Relaxed surfaces of CrPt3 (Pm-3m)

Miller indices refer to the conventional cell with roughly a = 3.9 Å. A slab's termination, or an adsorbate's site, needn't be the most stable one. Unless it was free, the lattice is the bulk crystal's, which may come from another functional.

A (100) slab (4 Cr and 12 Pt atoms, net moment 0.2 μB), relaxed in r2SCAN with the first 8 atoms held:
16
Lattice="3.8898 0 0 0 3.8898 0 0 0 28.0328" pbc="T T F"
Pt 1.945 0 11.059
Pt 0 1.945 11.059
Pt 1.945 1.945 13.01
Cr 0 0 13.055
Pt 1.945 0 14.978
Pt 0 1.945 14.978
Cr 0 0 16.901
Pt 1.945 1.945 16.946
Pt 1.945 0 7.232
Pt 0 1.945 7.232
Cr 0 0 9.037
Pt 1.945 1.945 9.126
Pt 1.945 0 18.893
Pt 0 1.945 18.893
Pt 1.945 1.945 20.808
Cr 0 0 20.9

A (221) slab (16 Cr and 48 Pt atoms), relaxed in r2SCAN:
64
Lattice="5.501 0 0 0 16.613 0 0 0 25.9831" pbc="T T F"
Cr 0 16.401 7.312
Pt 2.75 16.397 7.398
Pt 1.381 14.15 7.861
Pt 4.12 14.15 7.861
Pt 0 11.916 8.537
Cr 2.75 11.929 8.506
Pt 1.395 1.333 9.113
Pt 4.106 1.333 9.113
Pt 1.356 9.688 9.177
Pt 4.145 9.688 9.177
Cr 0 7.392 9.673
Pt 2.75 7.409 9.762
Cr 2.75 15.646 9.805
Pt 0 15.647 9.86
Pt 1.391 5.16 10.297
Pt 4.11 5.16 10.297
Pt 1.373 13.369 10.498
Pt 4.128 13.369 10.498
Cr 2.75 2.861 10.848
Pt 0 2.843 10.873
Cr 0 11.097 11.086
Pt 2.75 11.098 11.151
Pt 1.365 0.512 11.729
Pt 4.136 0.512 11.729
Pt 1.375 8.813 11.75
Pt 4.126 8.813 11.75
Cr 2.75 6.447 12.243
Pt 0 6.483 12.302
Cr 0 14.742 12.405
Pt 2.75 14.782 12.39
Pt 1.371 4.162 12.881
Pt 4.13 4.162 12.881
Pt 1.371 12.507 13.102
Pt 4.13 12.507 13.102
Cr 0 1.926 13.578
Pt 2.75 1.886 13.593
Pt 0 10.186 13.681
Cr 2.75 10.221 13.74
Pt 1.375 7.856 14.233
Pt 4.126 7.856 14.233
Pt 1.365 16.156 14.254
Pt 4.136 16.156 14.254
Pt 2.75 5.57 14.832
Cr 0 5.571 14.897
Pt 0 13.825 15.11
Cr 2.75 13.807 15.136
Pt 1.373 3.299 15.485
Pt 4.128 3.299 15.485
Pt 1.391 11.509 15.687
Pt 4.11 11.509 15.687
Pt 0 1.022 16.123
Cr 2.75 1.023 16.178
Pt 2.75 9.259 16.222
Cr 0 9.276 16.31
Pt 1.356 6.98 16.806
Pt 4.145 6.98 16.806
Pt 1.395 15.336 16.87
Pt 4.106 15.336 16.87
Pt 0 4.753 17.447
Cr 2.75 4.739 17.477
Pt 1.381 2.518 18.122
Pt 4.12 2.518 18.122
Pt 2.75 0.272 18.586
Cr 0 0.268 18.671

A (210) slab (12 Cr and 36 Pt atoms), relaxed in r2SCAN with the first 16 atoms held:
48
Lattice="3.8898 0 0 0 17.5001 0 0 0 23.8578" pbc="T T F"
Cr 0 1.814 10.637
Pt 1.945 6.164 10.624
Cr 0 10.564 10.637
Pt 1.945 14.914 10.624
Pt 1.945 3.536 11.491
Pt 0 7.911 11.491
Pt 1.945 12.287 11.491
Pt 0 16.662 11.491
Cr 0 5.259 12.346
Cr 0 14.009 12.346
Pt 1.945 0.909 12.359
Pt 1.945 9.659 12.359
Pt 0 2.672 13.234
Pt 1.945 7.047 13.234
Pt 0 11.422 13.234
Pt 1.945 15.797 13.234
Cr 0 3.584 7.259
Pt 1.945 7.821 7.314
Cr 0 12.334 7.259
Pt 1.945 16.571 7.314
Pt 1.945 5.254 7.938
Pt 1.945 14.004 7.938
Pt 0 0.897 8.054
Pt 0 9.647 8.054
Pt 1.945 2.628 8.776
Cr 0 6.975 8.825
Pt 1.945 11.378 8.776
Cr 0 15.725 8.825
Pt 1.945 0.055 9.783
Pt 0 4.381 9.754
Pt 1.945 8.805 9.783
Pt 0 13.131 9.754
Cr 0 0.087 14.124
Pt 1.945 4.443 14.074
Cr 0 8.838 14.124
Pt 1.945 13.193 14.074
Pt 1.945 1.901 15.043
Pt 0 6.239 14.965
Pt 1.945 10.651 15.043
Pt 0 14.989 14.965
Pt 1.945 7.981 15.817
Pt 1.945 16.731 15.817
Cr 0 3.573 15.905
Cr 0 12.323 15.905
Pt 0 0.901 16.527
Pt 0 9.651 16.527
Pt 1.945 5.265 16.582
Pt 1.945 14.015 16.582

A (110) slab (16 Cr and 48 Pt atoms), relaxed in r2SCAN with the first 32 atoms held:
64
Lattice="5.501 0 0 0 15.6758 0 0 0 23.9067" pbc="T T F"
Pt 1.375 1.959 9.89
Pt 4.126 1.959 9.89
Pt 1.375 5.878 9.89
Pt 4.126 5.878 9.89
Pt 1.375 9.797 9.89
Pt 4.126 9.797 9.89
Pt 1.375 13.716 9.89
Pt 4.126 13.716 9.89
Pt 2.75 0.009 11.266
Pt 2.75 3.91 11.266
Cr 0 3.955 11.266
Cr 0 7.801 11.266
Pt 2.75 7.847 11.266
Pt 2.75 11.748 11.266
Cr 0 11.793 11.266
Cr 0 15.639 11.266
Pt 1.375 1.959 12.641
Pt 4.126 1.959 12.641
Pt 1.375 5.878 12.641
Pt 4.126 5.878 12.641
Pt 1.375 9.797 12.641
Pt 4.126 9.797 12.641
Pt 1.375 13.716 12.641
Pt 4.126 13.716 12.641
Pt 0 0.009 14.016
Pt 0 3.91 14.016
Cr 2.75 3.955 14.016
Pt 0 7.847 14.016
Cr 2.75 7.801 14.016
Pt 0 11.748 14.016
Cr 2.75 11.793 14.016
Cr 2.75 15.639 14.016
Pt 1.417 1.959 7.231
Pt 4.084 1.959 7.231
Pt 1.412 5.878 7.199
Pt 4.089 5.878 7.199
Pt 1.417 9.797 7.231
Pt 4.084 9.797 7.231
Pt 1.412 13.716 7.199
Pt 4.089 13.716 7.199
Cr 2.75 3.937 8.371
Cr 2.75 7.82 8.371
Cr 2.75 11.775 8.371
Cr 2.75 15.658 8.371
Pt 0 3.926 8.502
Pt 0 7.83 8.502
Pt 0 11.764 8.502
Pt 0 15.668 8.502
Pt 1.354 1.959 15.469
Pt 4.147 1.959 15.469
Pt 1.354 5.878 15.487
Pt 4.147 5.878 15.487
Pt 1.354 9.797 15.469
Pt 4.147 9.797 15.469
Pt 1.354 13.716 15.487
Pt 4.147 13.716 15.487
Pt 2.75 0.004 16.579
Pt 2.75 3.915 16.579
Pt 2.75 7.842 16.579
Pt 2.75 11.753 16.579
Cr 0 3.932 16.657
Cr 0 7.825 16.657
Cr 0 11.77 16.657
Cr 0 15.663 16.657

A (320) slab (20 Cr and 60 Pt atoms, net moment 0.1 μB), relaxed in r2SCAN with the first 28 atoms held:
80
Lattice="3.8898 0 0 0 28.1144 0 0 0 25.1241" pbc="T T F"
Pt 0 0.619 10.928
Pt 1.945 7.648 10.928
Pt 0 14.676 10.928
Pt 1.945 21.705 10.928
Cr 0 3.347 11.501
Pt 1.945 10.36 11.478
Cr 0 17.404 11.501
Pt 1.945 24.417 11.478
Pt 0 6.033 12.012
Pt 1.945 13.062 12.012
Pt 0 20.091 12.012
Pt 1.945 27.119 12.012
Pt 1.945 1.707 12.547
Cr 0 8.72 12.524
Pt 1.945 15.764 12.547
Cr 0 22.777 12.524
Pt 1.945 4.419 13.097
Pt 0 11.447 13.097
Pt 1.945 18.476 13.097
Pt 0 25.505 13.097
Pt 1.945 7.131 13.646
Pt 1.945 21.188 13.646
Cr 0 0.118 13.669
Cr 0 14.175 13.669
Pt 0 2.804 14.181
Pt 1.945 9.833 14.181
Pt 0 16.862 14.181
Pt 1.945 23.89 14.181
Pt 1.945 2.756 7.272
Cr 0 9.719 7.29
Cr 0 23.803 7.289
Pt 1.945 5.564 7.786
Pt 1.945 19.624 7.843
Pt 0 12.47 7.859
Pt 0 26.562 7.856
Cr 0 1.166 8.15
Pt 1.945 8.16 8.165
Pt 1.945 22.24 8.167
Cr 0 15.194 8.26
Pt 1.945 10.855 8.64
Pt 1.945 24.937 8.638
Pt 0 3.866 8.789
Pt 0 17.907 8.793
Cr 0 6.594 9.236
Pt 1.945 13.647 9.234
Pt 1.945 27.732 9.224
Cr 0 20.663 9.264
Pt 1.945 16.311 9.743
Pt 1.945 2.257 9.905
Pt 0 9.293 9.874
Pt 0 23.359 9.87
Pt 1.945 4.949 10.412
Cr 0 11.981 10.367
Pt 1.945 18.974 10.417
Cr 0 26.038 10.367
Cr 0 5.492 14.722
Pt 1.945 12.545 14.689
Cr 0 19.565 14.722
Pt 1.945 26.576 14.702
Pt 1.945 1.162 15.214
Pt 0 8.165 15.268
Pt 0 22.237 15.269
Pt 1.945 15.204 15.366
Pt 1.945 3.822 15.879
Cr 0 10.868 15.917
Pt 1.945 17.898 15.87
Cr 0 24.935 15.928
Pt 0 27.678 16.343
Pt 1.945 6.586 16.358
Pt 0 13.612 16.353
Pt 1.945 20.661 16.351
Pt 1.945 9.312 16.815
Cr 0 16.325 16.778
Pt 1.945 23.402 16.814
Cr 0 2.255 16.927
Pt 0 4.982 17.219
Pt 0 19.075 17.211
Pt 1.945 11.946 17.279
Pt 1.945 26.01 17.33
Pt 1.945 0.685 17.851
